Relaxed structures from a DFT study of Ga on As's site at the Ga core of the 90° Shockley partial in GaAs (F-43m)

They can include metastable forms and reference structures, such as a clean host or a free molecule. Learned potentials proposed many of the starting structures, and made any amorphous part.

The defect in the dipole's cell (As287Ga289), relaxed in r2SCAN:
576
Lattice="19.6274 -19.6999 0.0151 21.968 19.6999 -0.0305 0 0 16.0337" pbc="T T T"
Ga 18.01 -12.709 0.007
Ga 24.923 -12.697 0.005
As 10.982 -10.265 0.014
As 17.97 -10.249 0.009
As 24.885 -10.248 0.005
Ga 20.291 -9.434 0.007
As 20.318 -6.975 0.013
As 27.198 -6.986 0.005
Ga 22.635 -6.155 0.009
Ga 29.501 -6.193 0.022
Ga 8.595 -6.132 0.007
Ga 15.685 -6.124 0.016
As 15.788 -3.662 0.036
As 22.751 -3.694 0.01
As 29.558 -3.736 0.014
Ga 18.151 -2.862 0.023
Ga 25.07 -2.864 0
As 3.466 -0.424 0.043
Ga 1.124 0.413 0.002
Ga 20.791 0.418 0.02
As 35.455 2.826 -0.001
As 21.12 2.865 0.011
As 14.356 3.002 -0.002
Ga 23.455 3.701 0.003
Ga 37.77 3.71 -0.018
Ga 16.634 3.755 0.01
As 30.602 6.097 0.026
As 16.708 6.191 0.011
As 23.573 6.156 0.001
Ga 32.941 6.949 -0.007
Ga 19.001 6.992 0.002
Ga 25.904 6.968 0.002
As 12.132 9.427 -0.013
As 19.021 9.439 0.004
As 25.942 9.428 -0.005
Ga 14.429 10.216 0.028
Ga 28.269 10.248 0.005
Ga 21.317 10.263 -0.007
As 21.278 12.718 -0.014
As 28.244 12.711 -0.017
Ga 16.689 13.47 -0.01
Ga 23.58 13.537 -0.021
Ga 18.854 16.801 -0.026
As 18.447 -0.414 0.068
Ga 30.586 3.614 0.082
As 14.403 12.654 0.07
Ga 31.87 -3.01 0.214
Ga 13.825 0.628 0.264
As 32.433 -0.622 0.72
Ga 11.573 0.624 1.25
As 34.728 -0.612 1.736
Ga 12.162 -6.038 1.95
As 12.169 -3.559 1.916
As 28.783 -0.474 1.95
Ga 24.302 0.423 1.941
As 10.991 2.98 1.854
As 16.998 -16.817 2.004
Ga 19.306 -15.987 2.007
As 19.181 -13.535 2.007
As 26.071 -13.54 1.993
Ga 14.476 -12.747 2.011
Ga 21.488 -12.718 2.005
As 14.466 -10.266 2.007
As 21.443 -10.263 2.007
As 28.31 -10.257 1.994
Ga 30.615 -9.497 2.003
Ga 9.814 -9.408 2.019
Ga 16.799 -9.43 2.015
Ga 23.745 -9.439 2.008
As 30.603 -7.071 2.01
As 16.83 -6.961 2.026
As 23.767 -6.985 2.009
As 9.821 -6.926 2.005
Ga 19.167 -6.151 2.018
Ga 26.069 -6.173 2.006
As 5.009 -3.695 2.003
As 19.284 -3.691 2.029
As 26.159 -3.716 2.003
Ga 35.106 -3.031 2.006
Ga 7.333 -2.854 2.031
Ga 21.622 -2.863 2.011
Ga 28.462 -2.93 2.015
Ga 14.593 -2.789 2.015
As 21.942 -0.414 2
Ga 4.667 0.412 2.031
Ga 39.292 0.431 1.962
As 4.281 2.863 1.988
As 17.68 2.862 2.024
As 24.624 2.868 1.993
Ga 34.161 3.571 2.004
Ga 6.556 3.708 1.958
Ga 19.991 3.689 2.017
Ga 26.999 3.663 1.999
Ga 13.221 3.864 1.961
As 20.114 6.147 2.009
As 27.081 6.13 2
As 34.104 6.069 1.99
As 13.275 6.275 1.998
Ga 29.432 6.931 2.036
Ga 8.716 7.01 1.952
Ga 15.58 7.003 2.013
Ga 22.423 6.978 2.005
As 15.585 9.437 2.028
As 22.463 9.437 2
As 29.457 9.414 2.009
Ga 17.874 10.25 2.01
Ga 24.777 10.257 1.997
As 17.834 12.697 2.006
As 24.75 12.718 1.987
Ga 20.12 13.528 1.993
Ga 27.068 13.543 1.988
As 20.011 15.981 1.978
Ga 22.293 16.816 1.971
As 21.983 19.274 1.973
Ga 32.889 -6.294 2.117
As 7.053 -0.391 2.111
Ga 17.341 0.409 2.1
As 31.71 2.77 2.136
As 32.852 -3.864 2.24
As 14.988 -0.355 2.185
Ga 31.03 0.398 2.45
Ga 11.057 -0.358 3.453
Ga 10.963 -2.729 3.948
As 38.089 -0.427 3.904
Ga 27.634 0.404 3.904
Ga 35.703 0.417 3.873
Ga 9.921 3.807 3.898
As 20.468 -16.826 4.006
Ga 22.765 -16.002 4.004
As 22.636 -13.551 4.007
As 15.683 -13.545 4.009
Ga 18.007 -12.718 4.009
Ga 24.929 -12.734 3.999
As 10.979 -10.273 4.02
As 17.972 -10.259 4.012
As 24.873 -10.285 4.007
Ga 27.163 -9.476 4.001
Ga 13.301 -9.391 4.002
Ga 20.291 -9.442 4.01
As 20.322 -6.985 4.014
As 27.156 -7.043 4.009
As 13.312 -6.905 3.982
Ga 29.464 -6.329 4.014
Ga 22.635 -6.157 4.011
Ga 8.623 -6.104 4.014
Ga 15.664 -6.103 4.026
As 29.455 -3.915 4.003
As 36.24 -3.76 4.029
As 22.749 -3.701 4.009
As 8.602 -3.643 4.01
As 15.741 -3.635 4.037
Ga 3.799 -2.891 4.005
Ga 18.125 -2.852 4.028
Ga 25.062 -2.877 4.003
As 3.49 -0.432 3.994
As 25.332 -0.424 3.978
Ga 1.164 0.42 3.982
Ga 20.825 0.416 4.031
Ga 8.394 0.52 4.034
As 28.143 2.825 4.026
As 7.685 2.91 3.972
As 14.246 2.935 3.979
As 21.133 2.864 4.012
As 35.426 2.858 3.991
Ga 16.564 3.696 4.02
Ga 23.467 3.693 4.001
Ga 37.767 3.699 3.97
As 9.869 6.239 3.952
As 16.673 6.153 4.021
As 23.58 6.152 4.003
Ga 32.941 6.937 4.003
Ga 12.15 7.044 4.005
Ga 18.975 6.966 4.012
Ga 25.91 6.967 4.001
As 19.01 9.419 4.01
As 25.949 9.431 3.998
As 12.132 9.467 4.013
Ga 14.444 10.209 4.041
Ga 21.308 10.251 4.005
Ga 28.276 10.257 4.005
As 21.274 12.707 3.997
As 28.265 12.726 3.99
Ga 16.691 13.49 4.019
Ga 23.576 13.529 3.991
As 23.465 15.984 3.977
Ga 18.858 16.822 3.975
As 18.464 -0.407 4.092
Ga 13.649 0.526 4.126
Ga 30.567 3.607 4.131
As 30.594 6.09 4.07
As 14.424 12.637 4.081
Ga 31.664 -3.039 4.244
As 31.147 -0.636 4.77
Ga 10.922 0.642 5.663
As 28.842 -0.62 5.764
As 34.779 -0.477 5.92
As 6.996 -0.389 5.93
Ga 39.269 0.422 5.916
As 21.999 19.285 5.944
As 16.978 -16.823 6.006
Ga 19.294 -15.997 6.006
As 19.172 -13.542 6.014
As 26.074 -13.531 6.005
Ga 14.513 -12.704 6.013
Ga 21.481 -12.727 6.011
As 21.435 -10.271 6.016
As 28.314 -10.254 6.005
As 14.484 -10.238 6.002
Ga 30.612 -9.471 6.035
Ga 9.814 -9.415 6.029
Ga 16.814 -9.422 6.014
Ga 23.737 -9.449 6.007
As 16.845 -6.962 6.011
As 23.753 -6.998 6.015
As 30.602 -7.042 6.043
As 9.818 -6.933 6.02
Ga 19.179 -6.152 6.016
Ga 26.055 -6.201 6.014
Ga 12.161 -6.063 6.005
As 26.119 -3.755 6.015
As 5.009 -3.702 6.009
As 19.298 -3.697 6.013
As 12.176 -3.586 5.963
Ga 28.418 -3.024 5.988
Ga 21.634 -2.868 6.014
Ga 35.08 -2.94 6.016
Ga 7.326 -2.85 5.989
Ga 14.574 -2.768 6.049
As 21.959 -0.42 6.02
Ga 4.645 0.412 5.963
Ga 24.282 0.435 6
As 4.29 2.867 5.984
As 17.674 2.865 6.024
As 24.608 2.878 6.012
As 10.98 3.047 5.965
Ga 6.564 3.72 5.983
Ga 19.996 3.685 6.013
Ga 26.966 3.691 6.003
Ga 34.241 3.688 6.033
Ga 13.274 3.816 6.01
As 20.115 6.147 6.015
As 34.158 6.148 6.006
As 13.273 6.241 6.013
As 27.07 6.15 6.013
Ga 8.724 7.008 5.967
Ga 15.576 6.995 6.031
Ga 22.427 6.973 6.008
Ga 29.416 6.96 6.048
As 15.584 9.43 6.046
As 22.466 9.433 6.007
As 29.451 9.432 6.018
Ga 17.878 10.237 6.015
Ga 24.781 10.253 6.003
As 17.845 12.681 6.011
As 24.753 12.714 5.995
Ga 20.124 13.536 5.999
Ga 27.071 13.537 5.992
As 20.015 15.993 5.983
Ga 22.3 16.826 5.98
Ga 32.898 -6.282 6.095
Ga 17.237 0.423 6.069
As 31.911 2.824 6.149
As 32.866 -3.849 6.173
As 14.804 -0.301 6.174
Ga 32.551 0.444 6.455
As 10.262 -0.413 7.769
Ga 10.85 -2.831 7.916
As 25.487 -0.421 7.942
Ga 27.883 0.417 7.9
Ga 35.937 0.392 7.874
As 20.463 -16.827 8.006
Ga 22.759 -16.005 8.001
As 15.688 -13.533 8.02
As 22.641 -13.547 8.01
Ga 18.01 -12.71 8.021
Ga 24.925 -12.694 7.997
As 10.982 -10.266 8.036
As 17.971 -10.249 8.022
As 24.885 -10.246 8.01
Ga 13.315 -9.423 8.013
Ga 20.291 -9.435 8.02
Ga 27.183 -9.432 8.007
As 13.348 -6.953 7.987
As 20.319 -6.976 8.025
As 27.198 -6.984 8.02
Ga 22.636 -6.155 8.021
Ga 29.501 -6.192 8.039
Ga 8.602 -6.131 8.024
Ga 15.69 -6.132 8.015
As 36.231 -3.786 8.003
As 8.52 -3.672 8.021
As 15.801 -3.67 7.999
As 22.751 -3.693 8.022
As 29.557 -3.736 8.032
Ga 3.827 -2.868 8.018
Ga 18.164 -2.864 8.017
Ga 25.07 -2.863 8.013
As 3.55 -0.407 8.005
As 18.487 -0.417 8.01
As 38.236 -0.434 7.951
Ga 1.178 0.417 7.987
Ga 7.954 0.414 8.017
Ga 20.818 0.42 7.999
As 35.455 2.827 8.014
As 7.657 2.885 7.997
As 21.129 2.868 8.018
As 28.179 2.853 7.984
As 14.369 3.02 8.03
Ga 23.461 3.704 8.014
Ga 37.77 3.711 7.995
Ga 9.884 3.814 7.992
Ga 16.648 3.765 8.036
As 30.601 6.097 8.045
As 9.847 6.239 7.983
As 16.717 6.2 8.034
As 23.577 6.16 8.017
Ga 32.941 6.949 8.014
Ga 12.143 7.015 8.018
Ga 19.009 6.999 8.023
Ga 25.907 6.971 8.018
As 12.134 9.439 8.016
As 19.027 9.446 8.023
As 25.946 9.433 8.013
Ga 21.323 10.27 8.012
Ga 28.273 10.253 8.022
As 21.286 12.726 8.005
As 28.25 12.718 8.005
Ga 16.691 13.473 8.008
Ga 23.59 13.547 8
As 23.486 16.004 7.987
Ga 18.855 16.802 7.99
Ga 30.585 3.614 8.101
Ga 14.433 10.222 8.051
As 14.405 12.659 8.089
Ga 31.869 -3.009 8.232
Ga 13.894 0.633 8.319
As 32.43 -0.621 8.739
Ga 11.689 0.626 9.419
As 34.728 -0.611 9.752
As 12.251 -3.587 9.884
As 17.001 -16.816 10.014
Ga 19.309 -15.987 10.014
As 19.182 -13.534 10.019
As 26.052 -13.503 9.998
Ga 14.479 -12.748 10.028
Ga 21.489 -12.718 10.014
As 14.47 -10.267 10.024
As 21.442 -10.262 10.02
As 28.304 -10.238 10.013
Ga 30.613 -9.489 10.029
Ga 9.819 -9.399 10.042
Ga 16.802 -9.43 10.028
Ga 23.744 -9.439 10.018
As 30.602 -7.065 10.031
As 16.833 -6.959 10.034
As 23.764 -6.984 10.024
As 9.832 -6.909 10.027
Ga 26.066 -6.169 10.02
Ga 12.183 -6.067 9.964
Ga 19.17 -6.15 10.031
As 5.035 -3.675 10.031
As 19.287 -3.688 10.035
As 26.154 -3.712 10.02
Ga 35.106 -3.029 10.023
Ga 21.626 -2.86 10.023
Ga 28.459 -2.928 10.032
Ga 14.686 -2.811 10.005
As 28.777 -0.472 9.969
As 21.945 -0.41 10.004
Ga 4.673 0.417 10.041
Ga 24.304 0.425 9.953
Ga 39.305 0.432 9.961
As 4.251 2.865 10.001
As 10.986 2.946 9.952
As 17.72 2.872 10.036
As 24.627 2.871 10.008
Ga 34.163 3.57 10.021
Ga 20.019 3.701 10.03
Ga 27.001 3.667 10.015
Ga 6.499 3.758 9.97
Ga 13.226 3.839 10.007
As 27.085 6.135 10.016
As 34.107 6.068 10.008
As 20.129 6.156 10.027
As 13.277 6.257 10.033
Ga 8.702 7.034 9.976
Ga 15.581 6.998 10.038
Ga 22.435 6.988 10.023
As 15.584 9.433 10.049
As 22.473 9.446 10.018
As 29.463 9.424 10.027
Ga 17.874 10.249 10.028
Ga 24.788 10.27 10.016
As 17.835 12.696 10.024
As 24.764 12.731 10.007
Ga 20.121 13.529 10.01
Ga 27.084 13.564 10.011
As 20.013 15.983 9.994
Ga 22.295 16.82 9.985
As 22.002 19.279 9.955
Ga 32.889 -6.292 10.136
Ga 7.358 -2.804 10.06
As 15.216 -0.399 10.098
Ga 17.5 0.413 10.064
Ga 29.435 6.938 10.055
As 7.054 -0.345 10.151
As 31.709 2.769 10.154
As 32.852 -3.861 10.258
Ga 31.026 0.398 10.468
As 11.794 -0.382 11.685
Ga 11.195 -2.769 11.938
As 38.1 -0.424 11.911
Ga 27.626 0.405 11.925
Ga 35.711 0.417 11.886
As 20.451 -16.826 12.021
Ga 22.741 -15.997 12.023
As 15.688 -13.545 12.026
As 22.625 -13.546 12.023
Ga 18.011 -12.716 12.025
Ga 24.913 -12.722 12.019
As 10.984 -10.271 12.038
As 17.973 -10.255 12.029
As 24.865 -10.275 12.024
Ga 27.154 -9.463 12.019
Ga 13.308 -9.395 12.021
Ga 20.293 -9.439 12.027
As 20.319 -6.98 12.033
As 27.151 -7.032 12.026
As 13.325 -6.909 12.005
Ga 29.46 -6.323 12.033
Ga 22.634 -6.156 12.029
Ga 15.678 -6.109 12.043
Ga 8.677 -6.012 12.035
As 29.452 -3.91 12.021
As 36.24 -3.76 12.045
As 22.742 -3.698 12.029
As 8.703 -3.504 12.033
Ga 3.791 -2.884 12.021
Ga 25.057 -2.874 12.021
Ga 18.152 -2.849 12.046
As 3.455 -0.428 11.991
As 25.321 -0.42 12
Ga 1.141 0.419 11.985
As 28.141 2.826 12.043
As 14.292 2.877 11.989
As 21.15 2.87 12.03
As 35.43 2.857 12.006
As 7.581 3.005 11.992
Ga 16.585 3.689 12.033
Ga 23.48 3.701 12.019
Ga 37.772 3.698 11.986
Ga 9.859 3.823 11.96
As 16.683 6.145 12.037
As 23.594 6.163 12.021
As 9.848 6.252 11.966
Ga 32.943 6.938 12.021
Ga 12.138 7.033 12.03
Ga 18.982 6.965 12.029
Ga 25.924 6.984 12.018
As 19.012 9.417 12.026
As 12.129 9.459 12.032
As 25.969 9.454 12.015
Ga 21.309 10.252 12.022
Ga 28.301 10.294 12.022
As 21.273 12.707 12.014
As 28.309 12.778 12.009
Ga 16.69 13.489 12.035
Ga 23.575 13.53 12.007
As 23.46 15.984 11.993
Ga 18.857 16.822 11.989
As 15.772 -3.642 12.06
As 18.513 -0.406 12.112
Ga 14.078 0.401 12.093
Ga 20.858 0.419 12.052
Ga 30.567 3.608 12.148
As 30.596 6.093 12.087
Ga 14.439 10.205 12.06
As 14.422 12.634 12.098
Ga 8.088 0.613 12.233
Ga 31.663 -3.037 12.261
As 31.145 -0.634 12.789
Ga 10.305 0.603 13.301
As 28.84 -0.619 13.782
As 34.786 -0.476 13.934
Ga 39.266 0.42 13.933
As 10.944 2.923 13.923
As 16.975 -16.825 14.026
Ga 19.289 -15.997 14.029
As 19.171 -13.541 14.034
As 26.049 -13.506 14.036
Ga 14.517 -12.705 14.031
Ga 21.48 -12.725 14.033
As 21.433 -10.269 14.036
As 14.488 -10.238 14.023
As 28.305 -10.241 14.02
Ga 30.607 -9.469 14.049
Ga 9.818 -9.403 14.041
Ga 16.816 -9.418 14.035
Ga 23.736 -9.45 14.032
As 16.844 -6.955 14.041
As 23.751 -6.998 14.036
As 9.829 -6.914 14.037
Ga 26.052 -6.199 14.035
Ga 12.175 -6.061 14.028
Ga 19.178 -6.147 14.04
As 26.116 -3.753 14.034
As 5.002 -3.709 14.017
As 19.294 -3.69 14.048
As 12.226 -3.576 14.032
Ga 28.416 -3.022 14.006
Ga 21.631 -2.864 14.039
Ga 35.081 -2.939 14.032
Ga 7.309 -2.822 14.01
As 6.754 -0.41 14.027
Ga 4.48 0.407 14.03
Ga 24.274 0.436 14.031
As 4.242 2.871 14.013
As 17.692 2.866 14.043
As 24.607 2.879 14.034
Ga 13.231 3.722 13.997
Ga 20.007 3.686 14.031
Ga 26.967 3.694 14.022
Ga 34.244 3.688 14.049
Ga 6.503 3.753 14.023
As 20.121 6.146 14.032
As 34.162 6.148 14.022
As 13.257 6.172 14.013
As 27.073 6.154 14.031
Ga 8.704 7.024 13.979
Ga 15.554 6.966 14.041
Ga 22.431 6.974 14.024
As 22.467 9.432 14.023
As 29.456 9.441 14.034
Ga 17.868 10.225 14.03
Ga 24.782 10.252 14.018
As 17.839 12.671 14.026
As 24.75 12.711 14.009
Ga 20.117 13.53 14.015
Ga 27.067 13.537 14.005
As 20.007 15.988 13.999
Ga 22.291 16.823 13.994
As 21.991 19.284 13.96
As 30.6 -7.041 14.058
Ga 32.897 -6.282 14.111
Ga 14.63 -2.782 14.087
As 21.946 -0.415 14.064
Ga 17.312 0.42 14.112
Ga 29.418 6.965 14.063
As 15.574 9.408 14.059
As 32.866 -3.848 14.188
As 14.927 -0.331 14.243
As 31.913 2.824 14.165
Ga 32.556 0.444 14.469
As 10.194 -0.395 15.565
Ga 10.82 -2.777 15.943
Ga 27.883 0.417 15.918
Ga 35.94 0.391 15.893
Ga 9.867 3.799 15.921
As 20.453 -16.827 16.036
Ga 22.748 -16.002 16.036
As 15.688 -13.534 16.04
As 22.637 -13.545 16.037
Ga 13.313 -9.417 16.031
Ga 27.183 -9.434 16.03
As 13.343 -6.945 16.017
As 36.23 -3.789 16.019
As 8.509 -3.677 16.025
Ga 3.807 -2.879 16.028
As 25.487 -0.422 15.965
As 38.239 -0.434 15.973
Ga 7.915 0.366 16.006
As 7.645 2.856 15.985
As 28.18 2.853 16.001
As 9.838 6.228 15.97
Ga 12.136 6.998 16.007
As 23.47 15.993 15.999
